Relaxed structures from a DFT study of interstitial H at the Ga core of the 30° Shockley partial in GaAs (F-43m)

They can include metastable forms and reference structures, such as a clean host or a free molecule. Learned potentials proposed many of the starting structures, and made any amorphous part.

The defect in the perfect supercell (As288Ga288H, charge +3), relaxed in r2SCAN:
577
Lattice="20.8284 -19.6372 0 20.8284 19.6372 0 0 0 16.0337" pbc="T T T"
As 20.833 -17.179 0
Ga 23.146 -16.364 0.001
As 16.199 -13.91 0
As 23.144 -13.908 -0.001
Ga 18.513 -13.094 0.001
Ga 25.457 -13.093 0.001
As 11.572 -10.637 -0.001
As 18.513 -10.637 -0.001
As 25.455 -10.636 -0.001
Ga 13.885 -9.82 0
Ga 20.826 -9.821 0
Ga 27.766 -9.822 0.005
As 13.886 -7.365 -0.001
As 20.826 -7.364 -0.001
As 27.762 -7.365 -0.001
Ga 9.259 -6.546 0
Ga 16.198 -6.548 0
Ga 23.138 -6.546 0
Ga 30.067 -6.541 0.036
As 9.26 -4.09 -0.001
As 16.199 -4.093 -0.001
As 23.137 -4.09 -0.001
As 30.048 -4.092 0.01
As 37.058 -4.096 0.028
Ga 4.635 -3.272 0.001
Ga 11.573 -3.275 0
Ga 18.511 -3.276 -0.001
Ga 25.447 -3.269 0.001
As 4.633 -0.816 0
As 11.573 -0.819 -0.001
As 18.513 -0.819 -0.001
As 25.452 -0.814 -0.001
As 32.383 -0.807 0.027
As 39.352 -0.811 0.002
Ga 0.01 0.003 0.003
Ga 6.947 -0.001 0
Ga 13.886 -0.004 0
Ga 20.825 -0.002 -0.001
Ga 27.762 0.005 0.003
Ga 34.715 -0.01 0.003
As 6.946 2.456 -0.001
As 13.887 2.453 -0.001
As 20.828 2.454 -0.001
As 27.768 2.459 -0.001
Ga 9.259 3.269 0
Ga 16.2 3.267 -0.001
Ga 23.14 3.272 0
Ga 30.082 3.275 -0.002
Ga 37.027 3.272 0.002
As 9.258 5.727 0
As 16.202 5.724 -0.001
As 23.143 5.729 0
Ga 11.572 6.536 0
Ga 18.517 6.539 0.001
Ga 25.456 6.546 0
Ga 32.399 6.545 0
As 11.57 8.998 0.003
As 18.52 8.996 0.001
As 25.459 9.003 0
Ga 13.891 9.787 0.007
Ga 20.834 9.816 0.001
Ga 27.772 9.82 0
As 13.913 12.275 0.045
As 20.836 12.273 0.003
As 27.773 12.276 0
Ga 23.15 13.092 0.002
As 23.149 15.548 0.001
Ga 18.544 16.372 0.007
Ga 32.336 -3.262 0.104
Ga 19.673 -16.364 2.005
As 19.672 -13.909 2.004
As 26.615 -13.909 2.004
Ga 15.042 -13.091 2.005
Ga 21.985 -13.093 2.004
As 15.043 -10.636 2.003
As 21.985 -10.636 2.003
As 28.925 -10.639 2.005
Ga 10.415 -9.819 2.004
Ga 17.355 -9.82 2.004
Ga 24.297 -9.82 2.005
As 10.416 -7.363 2.003
As 17.356 -7.365 2.003
As 24.296 -7.363 2.003
As 31.233 -7.371 2.017
Ga 12.729 -6.547 2.004
Ga 19.668 -6.548 2.004
Ga 26.606 -6.544 2.008
Ga 33.532 -6.542 2.036
As 5.79 -4.089 2.004
As 12.729 -4.092 2.003
As 19.668 -4.091 2.003
As 26.6 -4.088 2.007
As 33.565 -4.093 2.036
Ga 8.104 -3.274 2.005
Ga 15.042 -3.276 2.004
Ga 21.979 -3.273 2.004
Ga 28.905 -3.262 2.022
Ga 35.878 -3.262 2.018
As 1.164 -0.815 2.006
As 8.103 -0.817 2.004
As 15.043 -0.82 2.003
As 21.982 -0.817 2.003
As 28.921 -0.808 2.008
As 35.875 -0.813 2.009
Ga 3.477 0 2.006
Ga 10.417 -0.002 2.004
Ga 17.355 -0.004 2.004
Ga 24.293 0.002 2.005
Ga 31.228 0.027 2.021
Ga 38.192 0.003 2.007
As 3.475 2.457 2.004
As 10.416 2.454 2.003
As 17.357 2.453 2.003
As 24.298 2.458 2.003
As 31.237 2.473 2.01
As 38.187 2.457 2.005
Ga 5.788 3.271 2.005
Ga 12.73 3.268 2.004
Ga 19.67 3.269 2.004
Ga 26.61 3.276 2.005
Ga 33.557 3.273 2.004
As 12.73 5.726 2.004
As 19.673 5.726 2.004
As 26.613 5.731 2.003
As 33.557 5.728 2.003
Ga 8.099 6.541 2.005
Ga 15.044 6.536 2.004
Ga 21.986 6.544 2.004
Ga 28.927 6.547 2.003
As 15.05 8.996 2.013
As 21.988 9.001 2.005
As 28.929 9.003 2.003
Ga 10.409 9.808 2.011
Ga 17.366 9.812 2.006
Ga 24.302 9.818 2.005
As 17.365 12.269 2.011
As 24.304 12.275 2.005
Ga 19.681 13.091 2.007
Ga 26.618 13.092 2.005
As 19.684 15.548 2.011
Ga 21.998 16.366 2.008
As 20.831 -17.181 4.008
Ga 23.144 -16.366 4.009
As 16.2 -13.909 4.008
As 23.143 -13.909 4.008
Ga 18.513 -13.093 4.009
Ga 25.456 -13.094 4.009
As 11.572 -10.636 4.008
As 18.514 -10.637 4.007
As 25.455 -10.636 4.007
Ga 13.885 -9.819 4.009
Ga 20.826 -9.821 4.008
Ga 27.767 -9.82 4.01
As 13.886 -7.364 4.007
As 20.826 -7.364 4.007
As 27.765 -7.363 4.009
Ga 9.26 -6.546 4.009
Ga 16.198 -6.548 4.008
Ga 23.137 -6.546 4.008
Ga 30.073 -6.541 4.019
As 9.26 -4.09 4.008
As 16.198 -4.092 4.007
As 23.135 -4.09 4.008
As 30.078 -4.086 4.012
As 37.034 -4.09 4.013
Ga 4.635 -3.273 4.01
Ga 11.573 -3.275 4.008
Ga 18.51 -3.275 4.008
Ga 25.444 -3.269 4.011
Ga 32.388 -3.261 4.026
As 4.633 -0.816 4.009
As 11.573 -0.819 4.007
As 18.512 -0.819 4.007
As 25.45 -0.814 4.009
As 32.396 -0.808 4.011
As 39.347 -0.816 4.01
Ga 0.005 0 4.01
Ga 6.947 -0.002 4.009
Ga 13.886 -0.003 4.008
Ga 20.824 -0.002 4.008
Ga 27.761 0.007 4.011
Ga 34.712 0.005 4.013
As 6.945 2.455 4.008
As 13.887 2.453 4.007
As 20.827 2.455 4.008
As 27.767 2.462 4.009
As 34.714 2.458 4.009
Ga 9.259 3.269 4.009
Ga 16.2 3.268 4.008
Ga 23.14 3.273 4.008
Ga 30.078 3.285 4.013
Ga 37.028 3.274 4.01
As 9.258 5.726 4.008
As 16.202 5.726 4.008
As 23.143 5.729 4.008
As 30.083 5.737 4.01
Ga 11.571 6.539 4.01
Ga 18.516 6.541 4.009
Ga 25.456 6.547 4.008
Ga 32.399 6.546 4.008
As 11.571 8.997 4.01
As 18.518 8.998 4.01
As 25.459 9.003 4.008
Ga 13.883 9.813 4.013
Ga 20.832 9.816 4.009
Ga 27.772 9.82 4.008
As 13.89 12.27 4.013
As 20.833 12.273 4.01
As 27.774 12.276 4.008
Ga 16.203 13.093 4.012
Ga 23.147 13.091 4.01
As 23.15 15.548 4.011
Ga 18.521 16.367 4.012
Ga 19.672 -16.365 6.013
As 19.672 -13.909 6.012
As 26.615 -13.909 6.011
Ga 15.042 -13.092 6.013
Ga 21.985 -13.094 6.013
As 15.043 -10.637 6.012
As 21.984 -10.636 6.011
As 28.926 -10.638 6.011
Ga 10.415 -9.819 6.013
Ga 17.355 -9.821 6.013
Ga 24.296 -9.82 6.012
As 10.416 -7.363 6.012
As 17.356 -7.365 6.011
As 24.295 -7.363 6.011
As 31.241 -7.364 6.012
Ga 12.729 -6.547 6.013
Ga 19.668 -6.548 6.012
Ga 26.605 -6.544 6.012
Ga 33.552 -6.544 6.013
As 5.791 -4.09 6.013
As 12.729 -4.091 6.012
As 19.666 -4.092 6.011
As 26.606 -4.087 6.011
As 33.559 -4.088 6.013
Ga 8.104 -3.274 6.013
Ga 15.042 -3.275 6.013
Ga 21.977 -3.274 6.012
Ga 28.916 -3.265 6.012
Ga 35.872 -3.267 6.014
As 1.161 -0.816 6.013
As 8.104 -0.818 6.012
As 15.043 -0.819 6.011
As 21.981 -0.817 6.011
As 28.923 -0.811 6.012
As 35.873 -0.815 6.013
Ga 3.475 -0.001 6.013
Ga 10.417 -0.003 6.013
Ga 17.355 -0.003 6.012
Ga 24.291 0.003 6.012
Ga 31.235 0.009 6.013
Ga 38.188 0.002 6.014
As 3.474 2.456 6.012
As 10.416 2.454 6.011
As 17.357 2.453 6.011
As 24.296 2.459 6.012
As 31.239 2.463 6.012
As 38.187 2.457 6.013
Ga 5.787 3.271 6.013
Ga 12.73 3.267 6.012
Ga 19.67 3.269 6.012
Ga 26.608 3.277 6.013
Ga 33.554 3.276 6.014
As 12.73 5.724 6.011
As 19.673 5.726 6.012
As 26.613 5.733 6.012
As 33.557 5.73 6.012
Ga 8.099 6.542 6.012
Ga 15.043 6.539 6.012
Ga 21.986 6.544 6.013
Ga 28.925 6.553 6.013
As 15.046 8.997 6.012
As 21.988 9.001 6.013
As 28.928 9.007 6.012
Ga 10.409 9.815 6.012
Ga 17.359 9.815 6.013
Ga 24.302 9.818 6.013
As 17.36 12.272 6.013
As 24.303 12.275 6.013
Ga 19.675 13.091 6.014
Ga 26.618 13.091 6.013
As 19.677 15.547 6.013
Ga 21.991 16.364 6.014
As 20.83 -17.181 8.017
Ga 23.144 -16.366 8.017
As 16.2 -13.909 8.017
As 23.143 -13.909 8.016
Ga 18.513 -13.093 8.017
Ga 25.456 -13.094 8.016
As 11.572 -10.636 8.017
As 18.513 -10.637 8.016
As 25.455 -10.636 8.015
Ga 13.885 -9.819 8.017
Ga 20.826 -9.821 8.016
Ga 27.767 -9.821 8.014
As 13.886 -7.364 8.016
As 20.826 -7.364 8.016
As 27.765 -7.363 8.013
Ga 9.26 -6.547 8.018
Ga 16.198 -6.548 8.017
Ga 23.137 -6.547 8.016
Ga 30.073 -6.542 8.006
As 9.26 -4.091 8.017
As 16.198 -4.092 8.016
As 23.135 -4.09 8.014
As 30.078 -4.087 8.012
As 37.034 -4.09 8.013
Ga 4.635 -3.273 8.017
Ga 11.573 -3.275 8.017
Ga 18.51 -3.275 8.017
Ga 25.444 -3.269 8.012
Ga 32.387 -3.262 8.001
As 4.633 -0.817 8.016
As 11.573 -0.819 8.016
As 18.512 -0.819 8.016
As 25.45 -0.814 8.015
As 32.396 -0.809 8.013
As 39.346 -0.816 8.016
Ga 0.004 0 8.018
Ga 6.947 -0.002 8.017
Ga 13.886 -0.004 8.017
Ga 20.824 -0.002 8.017
Ga 27.76 0.007 8.014
Ga 34.711 0.004 8.015
As 6.945 2.455 8.015
As 13.887 2.453 8.016
As 20.827 2.455 8.016
As 27.767 2.462 8.015
As 34.714 2.457 8.016
Ga 9.259 3.269 8.016
Ga 16.2 3.267 8.017
Ga 23.139 3.273 8.017
Ga 30.078 3.285 8.013
Ga 37.028 3.273 8.018
As 9.258 5.726 8.015
As 16.202 5.725 8.015
As 23.143 5.729 8.017
As 30.083 5.737 8.015
Ga 11.571 6.538 8.015
Ga 18.516 6.541 8.017
Ga 25.456 6.547 8.018
Ga 32.399 6.546 8.018
As 11.571 8.996 8.012
As 18.518 8.998 8.015
As 25.458 9.003 8.017
Ga 13.883 9.812 8.011
Ga 20.832 9.816 8.017
Ga 27.772 9.82 8.018
As 13.89 12.269 8.01
As 20.833 12.273 8.016
As 27.774 12.276 8.017
Ga 16.203 13.092 8.015
Ga 23.147 13.09 8.017
As 23.149 15.547 8.015
Ga 18.521 16.367 8.016
Ga 19.673 -16.365 10.022
As 19.672 -13.909 10.02
As 26.614 -13.91 10.019
Ga 15.042 -13.092 10.022
Ga 21.985 -13.094 10.021
As 15.043 -10.637 10.02
As 21.984 -10.637 10.02
As 28.925 -10.639 10.017
Ga 10.415 -9.819 10.022
Ga 17.355 -9.821 10.021
Ga 24.296 -9.82 10.019
As 10.416 -7.364 10.021
As 17.356 -7.365 10.02
As 24.295 -7.363 10.019
As 31.233 -7.372 10.006
Ga 12.729 -6.548 10.021
Ga 19.668 -6.548 10.021
Ga 26.605 -6.544 10.016
Ga 33.532 -6.545 9.989
As 5.79 -4.089 10.021
As 12.729 -4.092 10.02
As 19.668 -4.092 10.02
As 26.599 -4.088 10.016
As 33.566 -4.095 9.99
Ga 8.104 -3.274 10.021
Ga 15.042 -3.276 10.021
Ga 21.979 -3.274 10.02
Ga 28.904 -3.262 10.003
Ga 35.879 -3.262 10.011
As 1.164 -0.816 10.02
As 8.103 -0.818 10.02
As 15.043 -0.82 10.02
As 21.982 -0.817 10.02
As 28.92 -0.809 10.016
As 35.874 -0.814 10.017
Ga 3.477 0 10.021
Ga 10.417 -0.003 10.021
Ga 17.355 -0.004 10.021
Ga 24.293 0.002 10.02
Ga 31.227 0.026 10.004
Ga 38.192 0.002 10.021
As 3.475 2.456 10.02
As 10.416 2.454 10.02
As 17.357 2.453 10.02
As 24.298 2.458 10.02
As 31.237 2.473 10.015
As 38.187 2.456 10.021
Ga 5.788 3.27 10.021
Ga 12.729 3.267 10.021
Ga 19.67 3.269 10.021
Ga 26.61 3.276 10.021
Ga 33.557 3.273 10.023
As 12.73 5.724 10.019
As 19.673 5.726 10.02
As 26.613 5.731 10.021
As 33.557 5.728 10.022
Ga 8.099 6.54 10.019
Ga 15.044 6.534 10.02
Ga 21.986 6.543 10.021
Ga 28.927 6.547 10.023
As 15.05 8.994 10.01
As 21.988 9.001 10.021
As 28.929 9.003 10.021
Ga 10.409 9.807 10.013
Ga 17.366 9.812 10.02
Ga 24.302 9.818 10.022
As 17.365 12.269 10.015
As 24.304 12.275 10.021
Ga 19.681 13.091 10.021
Ga 26.618 13.092 10.022
As 19.683 15.547 10.015
Ga 21.997 16.365 10.02
Ga 32.332 -3.264 11.92
As 20.833 -17.179 12.025
Ga 23.146 -16.365 12.025
As 16.199 -13.911 12.024
As 23.144 -13.908 12.024
Ga 18.513 -13.094 12.025
Ga 25.457 -13.094 12.024
As 11.572 -10.637 12.025
As 18.513 -10.638 12.024
As 25.454 -10.637 12.023
Ga 13.885 -9.82 12.026
Ga 20.826 -9.821 12.025
Ga 27.766 -9.823 12.019
As 13.886 -7.365 12.025
As 20.826 -7.364 12.024
As 27.761 -7.366 12.023
Ga 9.259 -6.546 12.026
Ga 16.198 -6.548 12.025
Ga 23.138 -6.546 12.024
Ga 30.066 -6.543 11.989
As 9.259 -4.091 12.025
As 16.199 -4.093 12.024
As 23.137 -4.09 12.024
As 30.046 -4.094 12.015
As 37.056 -4.096 12.001
Ga 4.634 -3.272 12.026
Ga 11.573 -3.275 12.025
Ga 18.511 -3.276 12.025
Ga 25.446 -3.269 12.023
As 4.633 -0.816 12.025
As 11.573 -0.819 12.024
As 18.513 -0.819 12.024
As 25.451 -0.814 12.024
As 32.381 -0.808 11.997
As 39.352 -0.812 12.024
Ga 0.01 0.002 12.025
Ga 6.947 -0.001 12.025
Ga 13.886 -0.004 12.025
Ga 20.824 -0.002 12.025
Ga 27.762 0.005 12.022
Ga 34.715 -0.011 12.024
As 34.713 2.446 12.027
As 6.945 2.455 12.024
As 13.887 2.452 12.024
As 20.828 2.454 12.024
As 27.768 2.459 12.025
Ga 9.259 3.268 12.025
Ga 16.2 3.267 12.025
Ga 23.14 3.272 12.025
Ga 30.082 3.274 12.028
Ga 37.027 3.271 12.025
As 9.258 5.726 12.023
As 16.202 5.724 12.024
As 23.143 5.729 12.025
As 30.085 5.729 12.026
Ga 11.572 6.535 12.024
Ga 18.517 6.538 12.025
Ga 25.456 6.546 12.026
Ga 32.399 6.545 12.026
As 11.57 8.997 12.02
As 18.52 8.996 12.023
As 25.459 9.003 12.025
Ga 13.891 9.784 12.017
Ga 20.834 9.815 12.026
Ga 27.772 9.819 12.026
As 13.914 12.27 11.977
As 20.836 12.273 12.024
As 27.773 12.275 12.025
Ga 16.242 13.091 12.03
Ga 23.15 13.091 12.025
As 23.149 15.548 12.025
Ga 18.542 16.371 12.022
Ga 19.68 -16.358 14.03
As 19.675 -13.904 14.029
As 26.615 -13.908 14.028
Ga 15.041 -13.094 14.03
Ga 21.988 -13.09 14.03
As 15.042 -10.639 14.029
As 21.986 -10.634 14.028
As 28.918 -10.638 14.028
Ga 10.415 -9.819 14.03
Ga 17.355 -9.821 14.03
Ga 24.298 -9.819 14.029
As 10.415 -7.364 14.029
As 17.356 -7.365 14.028
As 24.297 -7.362 14.028
As 31.191 -7.361 14.028
Ga 33.559 -6.935 14.026
Ga 12.729 -6.547 14.03
Ga 19.668 -6.548 14.029
Ga 26.607 -6.543 14.029
As 5.79 -4.089 14.029
As 12.729 -4.092 14.029
As 19.668 -4.092 14.028
As 26.604 -4.088 14.028
As 33.555 -3.906 14.032
Ga 8.104 -3.274 14.03
Ga 15.042 -3.276 14.029
Ga 21.979 -3.274 14.029
Ga 28.909 -3.26 14.03
Ga 35.998 -3.266 14.033
H 33.575 -2.386 14.008
As 1.163 -0.815 14.03
As 8.103 -0.817 14.029
As 15.043 -0.82 14.028
As 21.983 -0.817 14.028
As 28.92 -0.811 14.029
As 35.906 -0.809 14.03
Ga 3.477 0.001 14.03
Ga 10.417 -0.003 14.03
Ga 17.355 -0.004 14.029
Ga 24.294 0.001 14.029
Ga 31.236 -0.008 14.03
Ga 38.21 0.023 14.031
As 31.243 2.449 14.029
As 3.475 2.457 14.029
As 10.416 2.454 14.028
As 17.358 2.453 14.028
As 24.298 2.457 14.029
As 38.194 2.47 14.03
Ga 5.789 3.271 14.03
Ga 12.73 3.267 14.029
Ga 19.67 3.269 14.029
Ga 26.61 3.275 14.03
Ga 33.556 3.27 14.03
As 12.73 5.724 14.028
As 19.673 5.726 14.029
As 26.614 5.731 14.029
As 33.556 5.725 14.029
Ga 8.101 6.538 14.029
Ga 15.044 6.534 14.029
Ga 21.986 6.543 14.03
Ga 28.927 6.548 14.03
As 15.049 8.996 14.029
As 21.989 9 14.029
As 28.929 9.003 14.029
Ga 10.406 9.789 14.029
Ga 17.368 9.805 14.03
Ga 24.302 9.818 14.03
As 17.377 12.264 14.03
As 24.304 12.275 14.03
Ga 19.691 13.092 14.031
Ga 26.618 13.092 14.03
As 19.682 15.548 14.03
Ga 21.997 16.367 14.031
As 34.713 2.448 16.032
As 30.085 5.729 16.032
Ga 16.242 13.092 16.031
